Relaxed surfaces of PtHfSnSr3O9 (P21/c)

Miller indices refer to the conventional cell with roughly a = 14.0 Å, b = 5.7 Å, c = 9.9 Å, beta = 90.1°. A slab's termination, or an adsorbate's site, needn't be the most stable one. Unless it was free, the lattice is the bulk crystal's, which may come from another functional.

A (101) slab (4 Hf, 36 O, 4 Pt, 4 Sn and 12 Sr atoms), relaxed in r2SCAN with the first 30 atoms held:
60
Lattice="5.6938 0 0 0 17.1089 0 0 0 21.7948" pbc="T T F"
Sr 0.116 2.813 8.747
O 2.79 3.212 8.747
O 5.63 5.29 8.731
Sr 3.052 5.752 8.723
Sr 0.115 14.269 8.72
O 2.79 14.575 8.721
Sr 0.205 8.509 8.777
O 2.783 8.972 8.77
O 5.637 11.049 8.754
Sr 2.962 11.449 8.753
O 5.636 16.796 8.779
Sr 2.962 17.101 8.781
O 1.66 6.934 10.44
O 1.557 1.26 10.529
O 4.43 1.558 10.534
O 4.471 7.366 10.46
O 1.574 12.653 10.523
O 4.447 12.984 10.491
Pt 0 0.003 10.764
Hf 2.845 2.858 10.77
Sn 0.011 5.731 10.761
Pt 2.847 8.557 10.764
Sn 5.683 11.383 10.767
Hf 2.849 14.256 10.757
O 1.247 4.13 11.036
O 4.12 4.461 11.004
O 1.263 15.556 10.993
O 4.137 15.854 10.998
O 1.223 9.748 11.068
O 4.034 10.18 11.088
O 4.01 4.592 6.53
O 4.206 10.045 6.506
O 1.123 4.013 6.551
O 1.369 9.854 6.558
O 1.411 15.608 6.695
O 4.213 15.729 6.684
Sn 2.862 2.912 6.772
Pt 0.01 5.656 6.817
Sn 2.895 8.553 6.798
Hf 0.03 11.345 6.807
Pt 2.878 14.255 6.844
Hf 0.034 17.043 6.832
O 1.535 1.364 7
O 4.366 1.542 6.966
O 4.347 12.891 7.048
O 1.555 6.985 7.148
O 1.511 12.767 7.052
O 4.422 7.232 7.181
Sr 2.694 0.081 12.571
Sr 5.55 2.69 12.588
Sr 2.696 5.891 12.557
Sr 5.471 8.514 12.605
Sr 2.64 11.412 12.646
Sr 5.553 14.193 12.587
O 2.936 13.933 12.745
O 0.07 0.226 12.775
O 2.961 2.505 12.789
O 0.097 6.085 12.762
O 2.91 8.31 12.788
O 0.073 11.7 12.781

A (101) slab (4 Hf, 36 O, 4 Pt, 4 Sn and 12 Sr atoms), relaxed in r2SCAN with the first 18 atoms held:
60
Lattice="5.6938 0 0 0 17.1089 0 0 0 21.7948" pbc="T T F"
O 4.01 4.592 6.53
O 4.206 10.045 6.506
O 1.123 4.013 6.551
O 1.369 9.854 6.558
O 1.411 15.608 6.695
O 4.213 15.729 6.684
Sn 2.862 2.912 6.772
Pt 0.01 5.656 6.817
Sn 2.895 8.553 6.798
Hf 0.03 11.345 6.807
Pt 2.878 14.255 6.844
Hf 0.034 17.043 6.832
O 1.535 1.364 7
O 4.366 1.542 6.966
O 4.347 12.891 7.048
O 1.555 6.985 7.148
O 1.511 12.767 7.052
O 4.422 7.232 7.181
Sr 2.937 0.025 8.639
Sr 0.1 2.801 8.644
Sr 2.943 11.415 8.645
Sr 0.073 14.283 8.582
Sr 3.001 5.725 8.676
Sr 0.19 8.498 8.716
O 2.814 14.569 8.733
O 2.845 3.151 8.796
O 5.675 5.321 8.756
O 2.795 8.949 8.789
O 5.675 11.052 8.758
O 5.672 16.897 8.776
O 1.707 6.909 10.527
O 4.53 13.051 10.518
O 1.584 1.236 10.647
O 4.487 1.583 10.616
O 4.526 7.424 10.582
O 1.668 12.591 10.569
Pt 2.857 8.584 10.792
Sn 0.007 11.399 10.788
Hf 2.858 14.234 10.836
Pt 0.012 17.09 10.814
Hf 2.849 2.883 10.854
Sn 0.01 5.755 10.903
O 4.088 4.532 11.046
O 1.22 9.731 11.032
O 4.021 10.218 11.018
O 1.245 15.507 10.974
O 4.13 15.863 10.967
O 1.212 4.114 11.063
Sr 2.739 0.063 12.57
Sr 5.588 2.623 12.621
Sr 2.726 5.972 12.628
Sr 5.495 8.592 12.641
Sr 5.569 14.206 12.609
Sr 2.658 11.359 12.658
O 0.06 0.128 12.82
O 2.988 2.506 12.849
O 2.916 8.421 12.824
O 0.074 11.648 12.807
O 2.956 13.937 12.801
O 0.127 6.134 12.88

A (101) slab with OH added as an adsorbate (1 H, 4 Hf, 37 O, 4 Pt, 4 Sn and 12 Sr atoms, net moment 1 μB), relaxed in r2SCAN with the first 18 atoms held:
62
Lattice="5.6938 0 0 0 17.1089 0 0 0 21.7948" pbc="T T F"
O 0.07 0.226 6.52
O 2.961 2.505 6.506
O 0.097 6.085 6.533
O 2.91 8.31 6.506
O 0.073 11.7 6.514
O 2.936 13.933 6.55
Sr 2.64 11.412 6.649
Sr 2.694 0.081 6.724
Sr 5.55 2.69 6.706
Sr 2.696 5.891 6.737
Sr 5.471 8.514 6.69
Sr 5.553 14.193 6.708
O 1.223 9.748 8.227
O 4.034 10.18 8.207
O 1.247 4.13 8.259
O 4.12 4.461 8.29
O 1.263 15.556 8.301
O 4.137 15.854 8.296
Hf 2.831 2.849 8.493
Sn 5.693 5.738 8.486
Pt 2.844 8.572 8.519
Sn 5.683 11.397 8.514
Hf 2.844 14.253 8.52
Pt 0.011 17.105 8.51
O 1.584 1.22 8.697
O 4.491 1.587 8.743
O 4.496 7.4 8.781
O 1.634 12.605 8.762
O 4.502 13.032 8.826
O 1.689 6.912 8.859
O 2.769 3.064 10.549
O 2.826 9.011 10.507
O 5.66 5.297 10.557
Sr 0.12 8.527 10.6
O 5.679 11.081 10.564
O 2.834 14.502 10.605
O 0.047 16.923 10.566
Sr 0.027 2.777 10.718
Sr 2.944 5.654 10.713
Sr 2.888 11.474 10.672
Sr 2.881 17.082 10.709
Sr 0.03 14.274 10.761
O 1.47 7.128 12.154
O 4.329 7.106 12.165
O 4.256 12.835 12.305
O 4.238 1.388 12.429
O 1.427 12.831 12.41
O 1.404 1.487 12.519
Pt 0.092 5.676 12.469
Sn 2.901 8.561 12.473
Hf 0.028 11.331 12.518
Hf 0.016 17.051 12.523
Sn 2.877 2.886 12.552
O 4.506 4.111 12.584
Pt 2.869 14.245 12.571
O 4.305 15.641 12.591
O 1.51 15.674 12.607
O 1.458 9.945 12.746
O 1.689 4.524 12.785
O 4.295 9.946 12.806
O 2.92 14.04 14.48
H 2.247 13.371 14.673

A (101) slab with O added as an adsorbate (4 Hf, 37 O, 4 Pt, 4 Sn and 12 Sr atoms), relaxed in r2SCAN with the first 18 atoms held:
61
Lattice="5.6938 0 0 0 17.1089 0 0 0 21.7948" pbc="T T F"
O 0.07 0.226 6.52
O 2.961 2.505 6.506
O 0.097 6.085 6.533
O 2.91 8.31 6.506
O 0.073 11.7 6.514
O 2.936 13.933 6.55
Sr 2.64 11.412 6.649
Sr 2.694 0.081 6.724
Sr 5.55 2.69 6.706
Sr 2.696 5.891 6.737
Sr 5.471 8.514 6.69
Sr 5.553 14.193 6.708
O 1.223 9.748 8.227
O 4.034 10.18 8.207
O 1.247 4.13 8.259
O 4.12 4.461 8.29
O 1.263 15.556 8.301
O 4.137 15.854 8.296
Pt 5.69 0.001 8.514
Hf 2.844 2.875 8.486
Sn 5.681 5.747 8.497
Pt 2.838 8.575 8.512
Sn 5.678 11.386 8.516
Hf 2.838 14.243 8.498
O 4.471 1.574 8.712
O 1.56 1.26 8.764
O 1.678 6.948 8.796
O 4.463 7.398 8.76
O 1.633 12.612 8.773
O 4.499 13.042 8.819
O 0.049 5.395 10.494
O 2.789 8.938 10.529
Sr 0.019 2.853 10.632
O 3.087 3.137 10.602
Sr 2.837 5.73 10.634
Sr 0.056 8.483 10.617
O 5.658 11.059 10.554
O 2.795 14.574 10.603
O 5.579 16.916 10.561
Sr 2.873 0.003 10.694
Sr 2.874 11.399 10.692
Sr 0.004 14.263 10.763
O 1.391 7.132 12.204
O 4.24 7.055 12.195
O 1.42 12.822 12.326
O 4.249 12.821 12.348
O 1.388 1.437 12.354
O 1.539 4.359 12.455
Sn 2.853 8.542 12.518
Hf 0.005 11.327 12.509
Pt 2.833 14.242 12.492
Hf 5.667 17.03 12.509
O 4.258 1.49 12.563
Sn 2.787 2.834 12.576
Pt 0.01 5.688 12.553
O 1.432 15.68 12.61
O 4.229 15.66 12.635
O 4.288 9.917 12.761
O 1.458 9.972 12.764
O 4.509 4.216 13.231
O 4.921 5.079 14.302

A (101) slab with O added as an adsorbate (4 Hf, 37 O, 4 Pt, 4 Sn and 12 Sr atoms, net moment 2 μB), relaxed in r2SCAN with the first 18 atoms held:
61
Lattice="5.6938 0 0 0 17.1089 0 0 0 21.7948" pbc="T T F"
O 0.07 0.226 6.52
O 2.961 2.505 6.506
O 0.097 6.085 6.533
O 2.91 8.31 6.506
O 0.073 11.7 6.514
O 2.936 13.933 6.55
Sr 2.64 11.412 6.649
Sr 2.694 0.081 6.724
Sr 5.55 2.69 6.706
Sr 2.696 5.891 6.737
Sr 5.471 8.514 6.69
Sr 5.553 14.193 6.708
O 1.223 9.748 8.227
O 4.034 10.18 8.207
O 1.247 4.13 8.259
O 4.12 4.461 8.29
O 1.263 15.556 8.301
O 4.137 15.854 8.296
Pt 0.004 -0.002 8.507
Hf 2.84 2.85 8.49
Sn 5.681 5.739 8.487
Pt 2.836 8.572 8.52
Sn 5.685 11.396 8.514
Hf 2.842 14.255 8.516
O 1.568 1.238 8.723
O 4.48 1.574 8.706
O 4.491 7.406 8.774
O 1.63 12.615 8.768
O 4.497 13.029 8.823
O 1.673 6.913 8.864
O 2.939 3.037 10.546
O 2.764 9.011 10.507
O 5.547 5.287 10.562
Sr 0.119 8.522 10.6
O 5.675 11.069 10.558
O 2.837 14.507 10.629
O 5.666 16.941 10.57
Sr 0.057 2.765 10.691
Sr 2.889 5.645 10.729
Sr 2.915 11.471 10.657
Sr 0.038 14.288 10.737
Sr 2.911 17.102 10.71
O 1.464 7.063 12.183
O 4.32 7.182 12.151
O 1.465 12.821 12.301
O 4.302 12.863 12.303
O 1.513 1.395 12.453
O 4.35 1.494 12.518
O 1.277 4.158 12.487
Pt 5.665 5.686 12.467
Sn 2.862 8.569 12.473
Hf 0.017 11.334 12.51
Hf 0.032 17.065 12.521
Sn 2.879 2.896 12.553
Pt 2.867 14.244 12.594
O 1.456 15.649 12.597
O 4.249 15.683 12.595
O 4.059 4.523 12.824
O 1.404 9.914 12.777
O 4.241 9.995 12.762
O 2.867 14.019 14.372

A (101) slab (4 Hf, 36 O, 4 Pt, 4 Sn and 12 Sr atoms), relaxed in r2SCAN with the first 18 atoms held:
60
Lattice="5.6938 0 0 0 17.1089 0 0 0 21.7948" pbc="T T F"
O 0.07 0.226 6.52
O 2.961 2.505 6.506
O 0.097 6.085 6.533
O 2.91 8.31 6.506
O 0.073 11.7 6.514
O 2.936 13.933 6.55
Sr 2.64 11.412 6.649
Sr 2.694 0.081 6.724
Sr 5.55 2.69 6.706
Sr 2.696 5.891 6.737
Sr 5.471 8.514 6.69
Sr 5.553 14.193 6.708
O 1.223 9.748 8.227
O 4.034 10.18 8.207
O 1.247 4.13 8.259
O 4.12 4.461 8.29
O 1.263 15.556 8.301
O 4.137 15.854 8.296
Pt 0.005 -0.001 8.51
Hf 2.84 2.852 8.492
Sn 5.681 5.739 8.488
Pt 2.836 8.571 8.52
Sn 5.685 11.398 8.518
Hf 2.842 14.257 8.498
O 1.569 1.237 8.722
O 4.481 1.574 8.708
O 4.492 7.407 8.774
O 1.64 12.615 8.765
O 4.5 13.041 8.827
O 1.675 6.912 8.862
O 2.935 3.034 10.549
O 2.764 9.006 10.506
O 5.548 5.283 10.562
Sr 0.117 8.523 10.606
O 5.675 11.069 10.553
O 2.806 14.574 10.605
O 5.668 16.95 10.572
Sr 2.917 0.039 10.733
Sr 0.059 2.761 10.704
Sr 2.889 5.644 10.728
Sr 2.911 11.455 10.683
Sr 0.038 14.293 10.776
O 4.319 7.178 12.149
O 1.465 7.06 12.183
O 1.466 12.808 12.338
O 4.304 12.849 12.347
O 1.516 1.406 12.465
O 4.352 1.503 12.525
O 1.279 4.162 12.496
Pt 5.667 5.688 12.466
Sn 2.863 8.565 12.474
Hf 0.019 11.343 12.508
Pt 2.87 14.252 12.496
Hf 0.035 17.054 12.529
Sn 2.881 2.902 12.561
O 1.454 15.653 12.629
O 4.26 15.684 12.62
O 4.059 4.529 12.827
O 1.406 9.908 12.775
O 4.244 9.986 12.759

A (101) slab with O2H added as an adsorbate (1 H, 4 Hf, 38 O, 4 Pt, 4 Sn and 12 Sr atoms, net moment 1 μB), relaxed in r2SCAN with the first 18 atoms held:
63
Lattice="5.6938 0 0 0 17.1089 0 0 0 21.7948" pbc="T T F"
O 0.07 0.226 6.52
O 2.961 2.505 6.506
O 0.097 6.085 6.533
O 2.91 8.31 6.506
O 0.073 11.7 6.514
O 2.936 13.933 6.55
Sr 2.64 11.412 6.649
Sr 2.694 0.081 6.724
Sr 5.55 2.69 6.706
Sr 2.696 5.891 6.737
Sr 5.471 8.514 6.69
Sr 5.553 14.193 6.708
O 1.223 9.748 8.227
O 4.034 10.18 8.207
O 1.247 4.13 8.259
O 4.12 4.461 8.29
O 1.263 15.556 8.301
O 4.137 15.854 8.296
Hf 2.841 2.85 8.492
Sn 5.682 5.738 8.488
Pt 2.836 8.572 8.521
Sn 5.685 11.396 8.515
Hf 2.842 14.256 8.516
Pt 0.005 17.106 8.509
O 1.569 1.238 8.725
O 4.481 1.574 8.71
O 4.49 7.404 8.778
O 1.633 12.613 8.763
O 4.499 13.031 8.827
O 1.673 6.913 8.863
O 2.935 3.047 10.547
O 2.763 9.011 10.508
O 5.558 5.282 10.565
Sr 0.125 8.52 10.602
O 5.68 11.061 10.555
O 2.804 14.524 10.614
O 5.671 16.937 10.57
Sr 0.063 2.76 10.697
Sr 2.896 5.65 10.724
Sr 2.913 11.47 10.659
Sr 0.055 14.285 10.744
Sr 2.916 17.102 10.72
O 1.472 7.057 12.187
O 4.325 7.183 12.15
O 1.467 12.809 12.321
O 4.301 12.856 12.291
O 1.518 1.398 12.454
O 4.354 1.496 12.522
O 1.267 4.147 12.518
Pt 5.669 5.686 12.469
Sn 2.864 8.572 12.475
Hf 0.022 11.343 12.507
Hf 0.041 17.054 12.524
Sn 2.883 2.897 12.553
Pt 2.878 14.244 12.554
O 1.461 15.653 12.629
O 4.254 15.681 12.604
O 4.059 4.529 12.83
O 1.396 9.903 12.789
O 4.238 9.999 12.774
O 2.855 13.979 14.467
O 4.158 13.886 14.987
H 3.952 13.753 15.925

A (101) slab with O2H added as an adsorbate (1 H, 4 Hf, 38 O, 4 Pt, 4 Sn and 12 Sr atoms, net moment 1 μB), relaxed in r2SCAN with the first 18 atoms held:
63
Lattice="5.6938 0 0 0 17.1089 0 0 0 21.7948" pbc="T T F"
O 0.07 0.226 6.52
O 2.961 2.505 6.506
O 0.097 6.085 6.533
O 2.91 8.31 6.506
O 0.073 11.7 6.514
O 2.936 13.933 6.55
Sr 2.64 11.412 6.649
Sr 2.694 0.081 6.724
Sr 5.55 2.69 6.706
Sr 2.696 5.891 6.737
Sr 5.471 8.514 6.69
Sr 5.553 14.193 6.708
O 1.223 9.748 8.227
O 4.034 10.18 8.207
O 1.247 4.13 8.259
O 4.12 4.461 8.29
O 1.263 15.556 8.301
O 4.137 15.854 8.296
Hf 2.84 2.849 8.491
Sn 5.681 5.74 8.487
Pt 2.835 8.571 8.52
Sn 5.685 11.398 8.518
Hf 2.843 14.255 8.521
Pt 0.002 17.104 8.509
O 1.567 1.237 8.731
O 4.479 1.573 8.709
O 4.491 7.405 8.777
O 1.633 12.614 8.769
O 4.501 13.031 8.823
O 1.674 6.911 8.862
O 2.943 3.05 10.546
O 2.766 9 10.507
O 5.546 5.282 10.564
Sr 0.111 8.53 10.611
O 5.691 11.07 10.561
O 2.818 14.537 10.607
O 5.655 16.922 10.57
Sr 0.057 2.76 10.691
Sr 2.891 5.649 10.723
Sr 2.906 11.463 10.663
Sr 0.049 14.275 10.744
Sr 2.91 17.089 10.719
O 1.46 7.056 12.187
O 4.316 7.173 12.158
O 1.471 12.818 12.322
O 4.292 12.841 12.28
O 1.509 1.402 12.442
O 4.348 1.49 12.52
Sn 2.882 2.892 12.549
O 1.285 4.166 12.494
Pt 5.665 5.683 12.469
Sn 2.859 8.57 12.477
Hf 0.012 11.346 12.519
Hf 0.041 17.051 12.522
Pt 2.876 14.237 12.569
O 1.459 15.656 12.642
O 4.259 15.669 12.644
O 4.07 4.514 12.837
O 1.401 9.908 12.778
O 4.248 9.982 12.755
O 2.854 14.046 14.487
O 4.141 13.729 15.002
H 4.419 14.589 15.356

A (101) slab with O2H added as an adsorbate (1 H, 4 Hf, 38 O, 4 Pt, 4 Sn and 12 Sr atoms, net moment 1 μB), relaxed in r2SCAN with the first 18 atoms held:
63
Lattice="5.6938 0 0 0 17.1089 0 0 0 21.7948" pbc="T T F"
O 0.07 0.226 6.52
O 2.961 2.505 6.506
O 0.097 6.085 6.533
O 2.91 8.31 6.506
O 0.073 11.7 6.514
O 2.936 13.933 6.55
Sr 2.64 11.412 6.649
Sr 2.694 0.081 6.724
Sr 5.55 2.69 6.706
Sr 2.696 5.891 6.737
Sr 5.471 8.514 6.69
Sr 5.553 14.193 6.708
O 1.223 9.748 8.227
O 4.034 10.18 8.207
O 1.247 4.13 8.259
O 4.12 4.461 8.29
O 1.263 15.556 8.301
O 4.137 15.854 8.296
Pt 0.002 -0.001 8.51
Hf 2.829 2.847 8.494
Sn 0 5.734 8.485
Pt 2.85 8.571 8.519
Sn 5.685 11.397 8.514
Hf 2.841 14.26 8.519
O 1.575 1.224 8.701
O 4.482 1.589 8.737
O 4.5 7.398 8.781
O 1.635 12.607 8.771
O 4.5 13.026 8.834
O 1.692 6.915 8.858
O 2.845 9.011 10.509
O 2.762 3.064 10.553
O 0.028 5.295 10.556
Sr 0.154 8.505 10.585
O 5.659 11.058 10.564
Sr 2.924 11.468 10.641
O 2.852 14.531 10.608
O 5.674 16.935 10.57
Sr 0.018 2.769 10.71
Sr 2.95 5.645 10.716
Sr 2.87 17.099 10.721
Sr 0.008 14.294 10.767
O 4.354 7.094 12.141
O 1.494 7.137 12.169
O 1.431 12.841 12.303
O 4.217 1.391 12.464
O 1.384 1.5 12.507
O 4.508 4.124 12.545
Pt 0.115 5.672 12.468
Sn 2.945 8.55 12.472
Hf 0.077 11.303 12.513
O 4.229 12.751 12.452
Hf 0.011 17.056 12.527
Sn 2.872 2.891 12.558
Pt 2.853 14.249 12.555
O 4.293 15.625 12.616
O 1.488 15.704 12.592
O 1.536 9.971 12.745
O 1.711 4.533 12.829
O 4.356 9.912 12.85
H 3.405 12.283 13.923
O 2.789 13.946 14.483
O 3.011 12.633 14.781

A (101) slab with OH added as an adsorbate (1 H, 4 Hf, 37 O, 4 Pt, 4 Sn and 12 Sr atoms, net moment 1 μB), relaxed in r2SCAN with the first 18 atoms held:
62
Lattice="5.6938 0 0 0 17.1089 0 0 0 21.7948" pbc="T T F"
O 0.07 0.226 6.52
O 2.961 2.505 6.506
O 0.097 6.085 6.533
O 2.91 8.31 6.506
O 0.073 11.7 6.514
O 2.936 13.933 6.55
Sr 2.64 11.412 6.649
Sr 2.694 0.081 6.724
Sr 5.55 2.69 6.706
Sr 2.696 5.891 6.737
Sr 5.471 8.514 6.69
Sr 5.553 14.193 6.708
O 1.223 9.748 8.227
O 4.034 10.18 8.207
O 1.247 4.13 8.259
O 4.12 4.461 8.29
O 1.263 15.556 8.301
O 4.137 15.854 8.296
Pt 0.007 0.005 8.51
Hf 2.835 2.862 8.485
Sn 5.686 5.735 8.501
Pt 2.843 8.574 8.514
Sn 5.683 11.396 8.517
Hf 2.842 14.26 8.495
O 1.582 1.221 8.696
O 4.493 1.588 8.731
O 4.485 7.42 8.745
O 1.698 6.936 8.823
O 1.638 12.617 8.772
O 4.498 13.04 8.83
O 5.673 5.458 10.52
O 2.792 8.964 10.516
O 5.672 11.055 10.547
O 2.863 3 10.551
Sr 0.112 8.481 10.598
O 2.802 14.61 10.599
O 5.678 16.945 10.571
Sr 2.902 0.08 10.696
Sr 0.039 2.906 10.744
Sr 2.924 5.663 10.705
Sr 2.903 11.433 10.671
Sr 0.036 14.315 10.745
O 1.469 7.105 12.216
O 4.298 7.141 12.208
O 1.455 12.849 12.313
O 4.284 12.85 12.322
O 4.278 1.445 12.531
O 1.437 1.471 12.506
O 4.384 4.267 12.514
O 1.513 4.372 12.522
Pt 0.038 5.739 12.549
Sn 2.884 8.583 12.513
Hf 0.028 11.353 12.493
Pt 2.873 14.267 12.485
Hf 0.029 17.072 12.519
Sn 2.875 2.893 12.562
O 1.479 15.685 12.636
O 4.286 15.654 12.625
O 1.464 9.978 12.752
O 4.288 9.979 12.767
O 0.098 5.913 14.465
H 0.794 5.285 14.715

A (101) slab with OH added as an adsorbate (1 H, 4 Hf, 37 O, 4 Pt, 4 Sn and 12 Sr atoms, net moment 1 μB), relaxed in r2SCAN with the first 18 atoms held:
62
Lattice="5.6938 0 0 0 17.1089 0 0 0 21.7948" pbc="T T F"
O 0.07 0.226 6.52
O 2.961 2.505 6.506
O 0.097 6.085 6.533
O 2.91 8.31 6.506
O 0.073 11.7 6.514
O 2.936 13.933 6.55
Sr 2.64 11.412 6.649
Sr 2.694 0.081 6.724
Sr 5.55 2.69 6.706
Sr 2.696 5.891 6.737
Sr 5.471 8.514 6.69
Sr 5.553 14.193 6.708
O 1.223 9.748 8.227
O 4.034 10.18 8.207
O 1.247 4.13 8.259
O 4.12 4.461 8.29
O 1.263 15.556 8.301
O 4.137 15.854 8.296
Pt 0.006 0.005 8.51
Hf 2.833 2.862 8.484
Sn 5.684 5.733 8.502
Pt 2.844 8.575 8.512
Sn 5.683 11.396 8.516
Hf 2.842 14.26 8.495
O 1.582 1.22 8.696
O 4.49 1.588 8.74
O 1.693 6.945 8.811
O 4.482 7.411 8.755
O 1.635 12.62 8.776
O 4.495 13.038 8.832
O 0.071 5.436 10.522
O 2.784 8.97 10.514
O 5.669 11.054 10.548
O 2.826 3.006 10.552
Sr 0.131 8.484 10.583
O 2.804 14.608 10.6
O 5.683 16.941 10.571
Sr 2.907 0.08 10.693
Sr 0.042 2.907 10.748
Sr 2.887 5.664 10.701
Sr 2.91 11.436 10.667
Sr 0.041 14.311 10.744
O 1.471 7.108 12.236
O 4.314 7.16 12.165
O 1.467 12.833 12.316
O 4.298 12.86 12.326
O 1.462 1.445 12.514
O 4.303 1.474 12.513
O 4.298 4.351 12.467
Pt 0.027 5.747 12.549
Sn 2.893 8.582 12.508
Hf 0.029 11.349 12.495
Pt 2.873 14.266 12.486
Hf 0.031 17.069 12.517
Sn 2.873 2.895 12.561
O 1.435 4.306 12.591
O 1.467 15.669 12.639
O 4.273 15.67 12.626
O 1.45 9.955 12.749
O 4.27 9.998 12.782
O 5.662 5.985 14.46
H 0.612 5.347 14.802

A (101) slab with OH added as an adsorbate (1 H, 4 Hf, 37 O, 4 Pt, 4 Sn and 12 Sr atoms, net moment 1 μB), relaxed in r2SCAN with the first 18 atoms held:
62
Lattice="5.6938 0 0 0 17.1089 0 0 0 21.7948" pbc="T T F"
O 0.07 0.226 6.52
O 2.961 2.505 6.506
O 0.097 6.085 6.533
O 2.91 8.31 6.506
O 0.073 11.7 6.514
O 2.936 13.933 6.55
Sr 2.64 11.412 6.649
Sr 2.694 0.081 6.724
Sr 5.55 2.69 6.706
Sr 2.696 5.891 6.737
Sr 5.471 8.514 6.69
Sr 5.553 14.193 6.708
O 1.223 9.748 8.227
O 4.034 10.18 8.207
O 1.247 4.13 8.259
O 4.12 4.461 8.29
O 1.263 15.556 8.301
O 4.137 15.854 8.296
Pt 0.007 0.005 8.51
Hf 2.833 2.865 8.484
Sn 5.685 5.735 8.503
Pt 2.844 8.574 8.513
Sn 5.684 11.394 8.515
Hf 2.842 14.259 8.495
O 1.582 1.221 8.695
O 4.491 1.588 8.738
O 1.692 6.943 8.813
O 4.481 7.411 8.756
O 1.636 12.619 8.773
O 4.497 13.039 8.831
O 0.054 5.426 10.518
O 2.787 8.967 10.518
O 5.674 11.057 10.549
O 2.83 3.006 10.553
Sr 0.124 8.486 10.586
O 2.804 14.61 10.601
O 5.685 16.942 10.571
Sr 2.908 0.082 10.687
Sr 0.038 2.908 10.738
Sr 2.888 5.67 10.695
Sr 2.91 11.432 10.667
Sr 0.04 14.311 10.743
O 1.458 7.114 12.231
O 4.31 7.151 12.175
O 1.465 12.841 12.318
O 4.292 12.857 12.325
O 1.453 1.46 12.511
O 4.299 1.466 12.515
O 4.298 4.353 12.472
Pt 0.028 5.747 12.549
Sn 2.891 8.58 12.511
Hf 0.03 11.349 12.496
Pt 2.874 14.267 12.487
Hf 0.032 17.072 12.518
Sn 2.876 2.895 12.563
O 1.442 4.324 12.576
O 1.476 15.676 12.639
O 4.281 15.662 12.626
O 1.456 9.963 12.755
O 4.278 9.991 12.773
O 5.668 6.011 14.464
H 0.681 5.448 14.807

A (101) slab with O added as an adsorbate (4 Hf, 37 O, 4 Pt, 4 Sn and 12 Sr atoms, net moment 2 μB), relaxed in r2SCAN with the first 18 atoms held:
61
Lattice="5.6938 0 0 0 17.1089 0 0 0 21.7948" pbc="T T F"
O 0.07 0.226 6.52
O 2.961 2.505 6.506
O 0.097 6.085 6.533
O 2.91 8.31 6.506
O 0.073 11.7 6.514
O 2.936 13.933 6.55
Sr 2.64 11.412 6.649
Sr 2.694 0.081 6.724
Sr 5.55 2.69 6.706
Sr 2.696 5.891 6.737
Sr 5.471 8.514 6.69
Sr 5.553 14.193 6.708
O 1.223 9.748 8.227
O 4.034 10.18 8.207
O 1.247 4.13 8.259
O 4.12 4.461 8.29
O 1.263 15.556 8.301
O 4.137 15.854 8.296
Pt 0.006 0.005 8.509
Hf 2.834 2.856 8.483
Sn 5.687 5.735 8.498
Pt 2.843 8.573 8.514
Sn 5.683 11.397 8.516
Hf 2.842 14.26 8.496
O 1.58 1.223 8.696
O 4.492 1.589 8.726
O 1.688 6.931 8.827
O 4.483 7.407 8.759
O 1.638 12.616 8.767
O 4.498 13.038 8.83
O 2.853 2.998 10.547
O 2.799 8.978 10.52
O 5.688 5.473 10.555
Sr 0.127 8.501 10.575
O 5.676 11.053 10.55
O 2.81 14.591 10.598
O 5.679 16.957 10.571
Sr 2.9 0.059 10.706
Sr 0.025 2.873 10.735
Sr 2.916 5.667 10.677
Sr 2.909 11.448 10.667
Sr 0.035 14.308 10.759
O 1.479 7.109 12.198
O 4.314 7.143 12.181
O 1.458 12.828 12.315
O 4.292 12.841 12.331
O 1.455 4.343 12.449
O 1.438 1.471 12.513
O 4.287 1.46 12.518
O 4.327 4.307 12.474
Sn 2.888 8.595 12.501
Hf 0.03 11.356 12.498
Pt 2.873 14.259 12.486
Hf 0.027 17.056 12.524
Sn 2.871 2.883 12.554
Pt 0.036 5.742 12.563
O 1.476 15.684 12.622
O 4.279 15.666 12.619
O 1.449 9.953 12.772
O 4.288 9.973 12.788
O 0.04 5.958 14.332

A (101) slab with O2H added as an adsorbate (1 H, 4 Hf, 38 O, 4 Pt, 4 Sn and 12 Sr atoms, net moment 1 μB), relaxed in r2SCAN with the first 18 atoms held:
63
Lattice="5.6938 0 0 0 17.1089 0 0 0 21.7948" pbc="T T F"
O 0.07 0.226 6.52
O 2.961 2.505 6.506
O 0.097 6.085 6.533
O 2.91 8.31 6.506
O 0.073 11.7 6.514
O 2.936 13.933 6.55
Sr 2.64 11.412 6.649
Sr 2.694 0.081 6.724
Sr 5.55 2.69 6.706
Sr 2.696 5.891 6.737
Sr 5.471 8.514 6.69
Sr 5.553 14.193 6.708
O 1.223 9.748 8.227
O 4.034 10.18 8.207
O 1.247 4.13 8.259
O 4.12 4.461 8.29
O 1.263 15.556 8.301
O 4.137 15.854 8.296
Pt 0.007 0.004 8.509
Hf 2.834 2.859 8.485
Sn 5.687 5.734 8.5
Pt 2.843 8.574 8.515
Sn 5.682 11.396 8.516
Hf 2.842 14.262 8.495
O 1.581 1.22 8.694
O 4.492 1.586 8.728
O 1.689 6.933 8.835
O 4.485 7.413 8.75
O 1.634 12.619 8.771
O 4.494 13.037 8.832
O 2.854 2.981 10.548
O 5.644 5.432 10.54
O 2.809 8.992 10.514
Sr 0.123 8.494 10.577
O 5.67 11.053 10.55
O 2.805 14.602 10.601
O 5.683 16.946 10.571
Sr 2.903 0.077 10.696
Sr 2.934 5.659 10.698
Sr 2.91 11.451 10.667
Sr 0.039 14.311 10.75
Sr 0.027 2.887 10.752
O 1.476 7.127 12.171
O 4.317 7.157 12.187
O 1.46 12.837 12.318
O 4.294 12.851 12.331
O 4.284 1.442 12.526
O 1.442 1.466 12.518
O 1.472 4.347 12.456
O 4.327 4.297 12.519
Pt 0.051 5.745 12.526
Sn 2.889 8.586 12.497
Hf 0.029 11.349 12.496
Pt 2.875 14.263 12.489
Hf 0.03 17.064 12.521
Sn 2.879 2.889 12.561
O 1.475 15.673 12.638
O 4.282 15.658 12.629
O 1.452 9.96 12.771
O 4.277 9.988 12.803
O 0.026 6.018 14.43
O 1.341 6.179 14.943
H 1.12 6.452 15.847
